Relaxed crystal structures

GdCo2B2C (I4/mmm), relaxed in r2SCAN:
{"group": "I4/mmm", "cell": {"a": 3.534, "c": 10.455}, "sites": [["Gd", "2a", 0, 0, 0], ["Co", "4d", 0, 0.5, 0.25], ["B", "4e", 0, 0, 0.3562], ["C", "2b", 0, 0, 0.5]]}

Co6Si2B (Imm2), relaxed in r2SCAN:
{"group": "Imm2", "cell": {"a": 5.558, "b": 10.608, "c": 6.125}, "sites": [["Co", "2a", 0, 0, 0], ["Co", "2b", 0, 0.5, 0.4518], ["Co", "4c", 0.2226, 0, 0.6166], ["Co", "4d", 0, 0.2011, 0.5425], ["Co", "4d", 0, 0.3105, 0.0941], ["Co", "8e", 0.227, 0.3789, 0.7503], ["Si", "8e", 0.2207, 0.1675, 0.8721], ["B", "2a", 0, 0, 0.3466], ["B", "2b", 0, 0.5, 0.9053]]}
